Relaxed crystal structures

Li2CuSbS4 (I-42m), relaxed in r2SCAN:
{"group": "I-42m", "cell": {"a": 5.409, "c": 11.279}, "sites": [["Cu", "2a", 0, 0, 0], ["Li", "4d", 0, 0.5, 0.25], ["Sb", "2b", 0, 0, 0.5], ["S", "8i", 0.255, 0.255, 0.3794]]}

LiCuGa2S4 (I-42m), relaxed in r2SCAN:
{"group": "I-42m", "cell": {"a": 5.247, "c": 11.065}, "sites": [["Cu", "2a", 0, 0, 0], ["Ga", "4d", 0, 0.5, 0.25], ["Li", "2b", 0, 0, 0.5], ["S", "8i", 0.2556, 0.2556, 0.3726]]}
